Relaxed structures from a DFT study of a C dangling bond (backed by three C, a C on a Si site of the top layer) near the interface of SiO2 on the polar faces of 4H-SiC (model 4)

They can include metastable forms and reference structures, such as a clean host or a free molecule. Learned potentials proposed many of the starting structures, and made any amorphous part.

A periodic cell (C184H15O124Si236, charge +1), relaxed in HSE06:
559
Lattice="10.6704 11.089 0 -11.524 11.089 0 -0.2095 -0.4619 25.8273" pbc="T T T"
C -0.882 9.211 0.566
C -1.31 20.3 0.567
C 0.76 3.33 0.728
C -2.215 4.124 0.662
C -3.923 9.961 0.678
C 7.174 9.962 0.68
C -9.88 11.482 0.733
C 1.217 11.481 0.734
C -1.787 12.213 0.735
C 9.31 12.213 0.735
C -4.814 13.007 0.704
C 6.282 13.008 0.704
C 0.334 14.419 0.73
C -2.64 15.213 0.662
C 2.945 5.534 0.797
C -0.042 6.282 0.781
C -3.051 7.03 0.81
C -6.028 7.736 0.846
C 5.069 7.737 0.846
C -8.913 8.563 0.778
C 2.184 8.564 0.778
C -6.917 10.665 0.764
C 4.18 10.665 0.765
C -7.755 13.663 0.849
C -5.602 15.803 0.822
C 5.495 15.803 0.823
C 2.518 16.623 0.799
C -0.468 17.371 0.781
C -3.477 18.12 0.81
C 3.342 13.663 0.85
Si 1.681 6.792 1.323
Si -1.328 7.521 1.326
Si 0.804 9.745 1.326
Si -2.179 10.457 1.263
Si 8.918 10.457 1.264
Si -5.207 11.239 1.266
Si 5.89 11.24 1.268
Si -3.074 13.463 1.31
Si 8.022 13.463 1.31
Si 1.254 17.88 1.324
Si -1.754 18.61 1.326
Si 0.376 20.834 1.325
Si 0.349 1.608 1.359
Si 2.477 3.817 1.37
Si -0.505 4.571 1.355
Si -3.472 5.305 1.392
Si 4.645 6.005 1.377
Si -4.327 8.24 1.395
Si 6.77 8.241 1.395
Si -8.176 11.93 1.393
Si 2.921 11.93 1.395
Si -0.077 12.697 1.361
Si 2.051 14.906 1.373
Si -0.931 15.66 1.356
Si -3.898 16.394 1.391
Si 4.218 17.094 1.379
Si -7.256 8.971 1.533
Si 3.841 8.971 1.534
Si -6.079 14.146 1.533
Si 5.017 14.146 1.535
C 0.364 1.599 3.248
C -0.494 4.559 3.249
C 1.664 6.793 3.235
C -1.332 7.526 3.232
C 0.795 9.726 3.229
C -2.185 10.461 3.19
C 8.912 10.461 3.191
C -5.172 11.217 3.205
C 5.925 11.218 3.206
C -0.063 12.688 3.249
C -3.052 13.44 3.223
C 8.044 13.44 3.223
C -0.92 15.648 3.25
C 1.237 17.881 3.236
C -1.758 18.615 3.232
C 0.368 20.814 3.228
C 2.49 3.814 3.269
C -3.472 5.294 3.279
C 4.658 6.017 3.278
C -4.32 8.258 3.279
C 6.777 8.258 3.279
C -8.168 11.935 3.281
C 2.929 11.936 3.282
C 2.064 14.902 3.271
C -3.898 16.384 3.278
C 4.231 17.106 3.28
C -7.287 8.986 3.366
C 3.811 8.987 3.367
C -6.045 14.149 3.366
C 5.051 14.149 3.367
Si -1.773 12.193 3.846
Si 9.323 12.193 3.846
Si 0.783 3.326 3.875
Si -2.192 4.062 3.882
Si 2.933 5.544 3.87
Si -0.052 6.293 3.855
Si -3.034 7.025 3.881
Si -6.009 7.742 3.923
Si 5.088 7.743 3.923
Si 2.076 8.5 3.893
Si -0.913 9.24 3.857
Si -3.892 9.986 3.854
Si 7.204 9.987 3.855
Si -6.865 10.726 3.9
Si 4.232 10.728 3.903
Si -9.882 11.45 3.872
Si 1.216 11.451 3.875
Si -4.74 12.922 3.89
Si 6.355 12.922 3.893
Si -7.764 13.663 3.917
Si 3.333 13.663 3.921
Si 0.357 14.414 3.878
Si -2.618 15.151 3.881
Si -5.596 15.888 3.919
Si 5.5 15.887 3.922
Si 2.507 16.631 3.874
Si -0.478 17.381 3.856
Si -3.46 18.115 3.881
Si 1.65 19.588 3.893
Si -1.34 20.329 3.857
C -0.056 6.284 5.75
C -1.771 12.192 5.748
C 9.326 12.192 5.749
C 0.786 3.321 5.761
C -2.19 4.056 5.771
C 2.932 5.544 5.758
C -3.04 7.02 5.77
C -6.02 7.754 5.797
C 5.077 7.754 5.797
C 2.073 8.503 5.775
C -0.913 9.244 5.751
C -3.894 9.985 5.756
C 7.203 9.985 5.755
C -6.871 10.723 5.783
C 4.226 10.725 5.785
C -9.877 11.453 5.762
C 1.22 11.454 5.764
C -4.74 12.926 5.781
C 6.356 12.926 5.783
C -7.747 13.666 5.792
C 3.35 13.666 5.794
C 0.361 14.41 5.763
C -2.616 15.144 5.77
C -5.595 15.889 5.793
C 5.502 15.888 5.796
C 2.505 16.632 5.761
C -0.483 17.373 5.75
C -3.466 18.109 5.771
C 1.646 19.591 5.775
C -1.34 20.332 5.751
Si 2.065 2.094 6.39
Si -0.915 2.823 6.398
Si 1.221 5.048 6.374
Si -1.761 5.783 6.388
Si -4.746 6.523 6.414
Si 3.36 7.267 6.393
Si 0.365 8.01 6.388
Si -2.618 8.749 6.386
Si 8.479 8.75 6.387
Si -5.594 9.486 6.408
Si 5.503 9.488 6.409
Si -8.587 10.228 6.392
Si 2.511 10.23 6.395
Si -0.488 10.967 6.386
Si 10.607 10.966 6.384
Si -3.465 11.698 6.406
Si 7.63 11.698 6.407
Si -6.448 12.439 6.409
Si 4.647 12.441 6.417
Si 1.641 13.183 6.399
Si -1.34 13.912 6.399
Si -4.315 14.652 6.41
Si 6.781 14.652 6.414
Si -7.311 15.399 6.386
Si 3.786 15.396 6.395
Si 0.795 16.136 6.379
Si -2.187 16.872 6.388
Si -5.172 17.613 6.411
Si 2.933 18.354 6.396
Si -0.062 19.097 6.389
C -0.058 -0.116 8.281
C 2.071 2.102 8.277
C -0.911 2.821 8.306
C -3.886 3.563 8.312
C 4.219 4.305 8.267
C 1.224 5.045 8.263
C -1.766 5.78 8.281
C -4.759 6.523 8.298
C 6.339 6.522 8.298
C -7.737 7.264 8.283
C 3.36 7.264 8.283
C 0.365 8.009 8.283
C -2.622 8.748 8.281
C 8.475 8.748 8.283
C -5.596 9.487 8.312
C 5.502 9.488 8.309
C -8.585 10.23 8.286
C 2.513 10.23 8.287
C -0.485 10.973 8.281
C -3.468 11.699 8.308
C 7.629 11.699 8.306
C -6.446 12.434 8.305
C 4.649 12.436 8.311
C 1.647 13.192 8.284
C -1.339 13.909 8.305
C -4.314 14.652 8.31
C 3.792 15.391 8.274
C 0.797 16.134 8.264
C -2.193 16.869 8.281
C -0.062 19.098 8.284
Si -1.345 1.096 8.937
Si 0.792 3.335 8.906
Si -2.18 4.061 8.934
Si -5.18 4.792 8.911
Si 2.935 5.53 8.869
Si -0.057 6.272 8.882
Si -3.053 7.016 8.891
Si -6.036 7.761 8.92
Si 5.062 7.765 8.917
Si -9.014 8.498 8.891
Si 2.082 8.502 8.892
Si -0.917 9.253 8.894
Si -3.886 9.978 8.936
Si 7.209 9.98 8.937
Si -6.882 10.709 8.93
Si 4.216 10.712 8.939
Si -9.869 11.469 8.882
Si 1.23 11.471 8.892
Si -1.767 12.185 8.939
Si -4.741 12.931 8.932
Si 6.353 12.931 8.942
Si -7.736 13.671 8.861
Si 3.361 13.671 8.896
Si 0.368 14.423 8.916
Si -2.602 15.149 8.933
Si -5.605 15.882 8.9
Si 2.509 16.615 8.88
Si -0.481 17.358 8.884
Si -3.478 18.105 8.89
Si -1.343 20.34 8.894
C 2.941 5.513 10.747
C -7.732 13.666 10.736
C 2.513 16.602 10.746
C -1.351 1.091 10.845
C 0.795 3.341 10.818
C -2.17 4.064 10.841
C -5.185 4.786 10.795
C -0.049 6.269 10.756
C -3.059 7.014 10.76
C -6.04 7.767 10.816
C 5.058 7.767 10.812
C -9.014 8.496 10.77
C 2.084 8.495 10.77
C -0.912 9.257 10.773
C -3.886 9.98 10.839
C 7.21 9.982 10.84
C 4.214 10.705 10.847
C -9.862 11.484 10.764
C 1.236 11.482 10.761
C -1.778 12.18 10.848
C -4.745 12.932 10.845
C 6.355 12.933 10.84
C 3.366 13.665 10.766
C 0.365 14.43 10.813
C -2.6 15.153 10.839
C -5.614 15.875 10.797
C -0.477 17.358 10.757
C -3.487 18.102 10.76
C -1.338 20.347 10.774
C -6.884 10.707 10.854
Si 1.664 6.753 11.348
Si -1.335 7.513 11.323
Si 1.242 17.836 11.348
Si -1.761 18.601 11.323
Si 0.359 1.606 11.403
Si 2.525 3.791 11.361
Si -3.484 5.288 11.412
Si -6.472 6.026 11.392
Si 4.627 6.037 11.386
Si -4.32 8.25 11.428
Si 6.778 8.255 11.427
Si -10.286 9.75 11.354
Si 0.811 9.757 11.354
Si -8.159 11.971 11.378
Si 2.94 11.971 11.432
Si -0.058 12.697 11.408
Si 5.043 14.149 11.443
Si -6.053 14.15 11.388
Si 2.098 14.876 11.412
Si -3.905 16.378 11.411
Si -2.614 2.346 11.49
Si -0.471 4.589 11.495
Si -7.338 8.97 11.483
Si 3.761 8.979 11.48
Si -2.18 10.445 11.518
Si 8.913 10.445 11.518
Si -5.164 11.203 11.477
Si 5.925 11.21 11.481
Si -3.033 13.436 11.49
Si -0.894 15.673 11.494
C -1.336 7.505 13.138
C -1.77 18.6 13.139
C 1.711 6.68 13.187
C -10.235 9.816 13.194
C 0.856 9.802 13.194
C 1.278 17.787 13.189
C 0.343 1.611 13.257
C 2.694 3.614 13.331
C -3.519 5.272 13.293
C -6.493 6.033 13.261
C 4.607 6.039 13.253
C -4.311 8.241 13.318
C 6.783 8.245 13.316
C 2.978 12.129 13.349
C -0.078 12.702 13.263
C 2.215 14.752 13.312
C -3.96 16.355 13.292
C -2.63 2.358 13.412
C -5.163 11.202 13.373
C 5.924 11.212 13.379
C -8.1 12.189 13.378
C -3.068 13.448 13.411
C -6.278 14.08 13.383
C 4.881 14.101 13.359
C -0.424 4.605 13.496
C -7.362 8.987 13.454
C 3.736 8.976 13.453
C -2.17 10.408 13.544
C 8.923 10.411 13.544
C -7.736 13.659 13.489
C -0.869 15.7 13.497
Si -2.988 7.009 13.815
C 3.353 13.666 13.773
Si -3.422 18.103 13.816
Si -5.278 4.775 13.887
Si 2.958 5.466 13.866
Si 0.013 6.478 13.929
Si -6.002 7.707 13.926
Si 5.094 7.718 13.924
Si 1.91 8.423 13.917
Si -0.736 9.1 13.93
Si -9.873 11.523 13.857
Si 1.244 11.513 13.863
Si -5.716 15.882 13.881
Si 2.512 16.547 13.87
Si -0.418 17.571 13.925
Si 1.479 19.516 13.921
Si -1.169 20.196 13.932
Si -1.324 1.104 14
Si 0.857 3.261 13.958
Si -2.225 4.112 14.018
Si -6.879 10.755 13.97
Si 4.189 10.76 13.969
Si -1.74 12.193 13.998
Si -4.788 12.923 14.009
Si 6.303 12.952 14.007
Si 0.439 14.372 13.958
Si -2.654 15.202 14.019
Si -3.949 9.925 14.065
Si 7.134 9.938 14.063
H 3.335 13.681 14.865
C 0.395 8.009 15.134
C -0.039 19.108 15.135
O -2.652 6.976 15.423
O -3.087 18.059 15.423
O -5.442 4.9 15.512
O 2.801 5.393 15.486
O -5.73 7.501 15.538
O 5.367 7.488 15.532
O -10.017 11.537 15.499
O 1.064 11.533 15.507
O -5.875 15.977 15.503
O 2.384 16.521 15.498
O -1.03 1.205 15.626
O 0.892 3.009 15.594
O -2.479 4.354 15.638
O -6.852 10.68 15.605
O 4.24 10.668 15.609
O -1.471 12.302 15.626
O -4.621 13.017 15.628
O 6.5 13.008 15.634
O 0.457 14.104 15.598
O -2.918 15.438 15.638
O -4.35 9.859 15.684
O 6.746 9.852 15.684
Si 0.476 1.531 16.173
H 0.402 8.067 16.215
Si 0.04 12.626 16.169
H -0.037 19.165 16.216
Si -2.64 5.747 16.484
Si -5.493 6.202 16.495
Si 5.602 6.193 16.491
Si -3.069 16.831 16.485
Si -5.661 10.209 16.615
Si 5.433 10.208 16.613
Si 2.883 5.472 17.102
Si 2.464 16.578 17.109
Si -4.815 12.938 17.234
Si 6.288 12.932 17.232
O -4.057 6.023 17.277
O -4.49 17.099 17.274
O -1.32 5.744 17.399
O 4.288 6.25 17.437
O -1.747 16.831 17.396
O 1.433 6.08 17.508
O -6.8 6.264 17.454
O 1.008 17.176 17.521
O -5.281 11.445 17.564
O 5.815 11.441 17.566
O 5.084 13.945 17.565
O -6.017 13.95 17.567
O 0.577 1.447 17.755
O -6.256 9.201 17.753
O 4.847 9.196 17.756
O 0.133 12.543 17.754
O 3.186 4.098 17.893
O 2.769 15.196 17.89
Si -0.026 6.207 18.229
O -3.525 13.117 18.205
O 7.575 13.11 18.209
Si -0.455 17.296 18.23
O -0.34 7.765 18.552
Si 4.039 14.517 18.647
O -0.778 18.854 18.555
Si -7.064 14.515 18.652
O -0.597 10.379 19.125
O -1.024 21.469 19.125
Si 0.239 0.869 19.224
Si -0.193 11.96 19.22
Si -6.53 9.607 19.316
Si 4.568 9.614 19.315
O 0.045 5.244 19.545
O -7.589 10.818 19.487
O 3.504 10.821 19.48
O -7.775 13.364 19.481
O 3.32 13.37 19.477
O -0.391 16.334 19.548
Si -0.022 8.95 19.606
Si -0.452 20.037 19.607
O -9.523 8.999 19.75
O -6.136 15.397 19.666
O 4.97 15.395 19.663
O -0.99 1.765 19.794
O 1.577 9.003 19.753
O -1.425 12.849 19.799
Si 8.061 13.049 19.772
Si -3.042 13.051 19.77
O -5.14 9.958 20.002
O 5.952 9.975 20.007
O -9.94 12.027 20.12
O 1.155 12.032 20.114
O 2.24 6.464 20.228
O -7.086 8.348 20.175
O 4.016 8.354 20.177
Si -8.322 12.059 20.205
Si 2.773 12.063 20.198
O 1.808 17.549 20.233
O -3.18 3.369 20.378
O -3.615 14.459 20.374
Si -8.583 8.012 20.618
Si 2.519 8.016 20.618
O -3.603 11.844 20.71
O 7.512 11.842 20.717
Si 1.074 5.456 20.758
Si -5.089 14.982 20.847
Si 6.014 14.979 20.846
Si 0.639 16.544 20.762
O -2.84 9.291 20.955
O 8.249 9.281 20.95
O -0.533 8.482 21.069
Si -4.047 10.337 21.087
Si 7.052 10.339 21.089
O -0.962 19.575 21.072
O 1.791 4.157 21.409
O 1.352 15.244 21.414
O -5.725 13.699 21.589
O 5.377 13.695 21.586
O -2.53 6.761 21.736
O -2.955 17.847 21.739
Si -1.944 8.266 21.804
O -7.882 12.19 21.769
O 3.213 12.193 21.763
Si -2.373 19.354 21.804
O -4.546 5.144 21.857
O -4.976 16.236 21.857
O 0.381 6.181 22.027
O -0.053 17.273 22.029
O -8.963 8.205 22.195
O 2.138 8.204 22.196
Si -6.952 13.271 22.522
Si 4.146 13.273 22.517
O -4.566 10.064 22.603
O 6.536 10.067 22.607
Si -3.616 6.109 22.75
Si -4.044 17.198 22.751
Si 2.433 4.372 22.901
O -7.736 14.622 22.939
O 3.366 14.63 22.925
Si 2.006 15.46 22.9
Si 1.378 7.022 23.02
Si 0.947 18.112 23.02
O 2.592 5.949 23.302
O 2.159 17.039 23.302
O -4.471 7.378 23.379
O 6.626 7.379 23.379
O -1.895 8.568 23.408
O -2.325 19.659 23.407
Si -4.86 8.943 23.742
Si 6.238 8.945 23.743
O -2.878 5.177 23.897
O -6.32 12.662 23.892
O 4.771 12.667 23.891
O -3.308 16.265 23.898
O -6.464 9.033 23.976
O 4.634 9.036 23.976
O 0.97 1.425 24.136
O -0.977 3.274 24.115
O 1.484 3.907 24.095
O -0.01 10.054 24.097
O 0.535 12.511 24.137
O -3.866 13.641 24.076
O 7.227 13.643 24.075
O -1.399 14.373 24.115
O 1.069 14.987 24.1
O -0.441 21.148 24.097
O 0.336 7.466 24.177
O -8.557 10.748 24.173
O 2.541 10.751 24.174
O -0.093 18.559 24.178
Si -0.716 8.676 24.524
Si -1.145 19.769 24.523
Si -2.45 3.741 24.593
Si -2.875 14.832 24.594
Si 0.467 2.848 24.708
Si -10.055 11.095 24.705
Si 1.042 11.094 24.706
Si 0.042 13.936 24.71
Si -7.635 9.627 24.902
Si 3.462 9.629 24.903
Si -5.252 13.376 24.879
Si 5.84 13.378 24.879
O -4.068 9.452 25.065
O 7.03 9.451 25.067
O -8.647 8.336 25.237
O 2.45 8.338 25.237
O -5.778 14.929 25.25
O 5.317 14.932 25.251
H 2.766 5.081 25.534
H -0.252 5.809 25.514
H -3.299 6.561 25.547
H -1.985 11.765 25.464
H 9.11 11.765 25.464
H 2.34 16.169 25.536
H -0.678 16.898 25.515
H -3.725 17.651 25.547
H -6.299 7.284 25.582
H 4.799 7.286 25.581
H -7.895 13.21 25.584
H 3.201 13.21 25.585
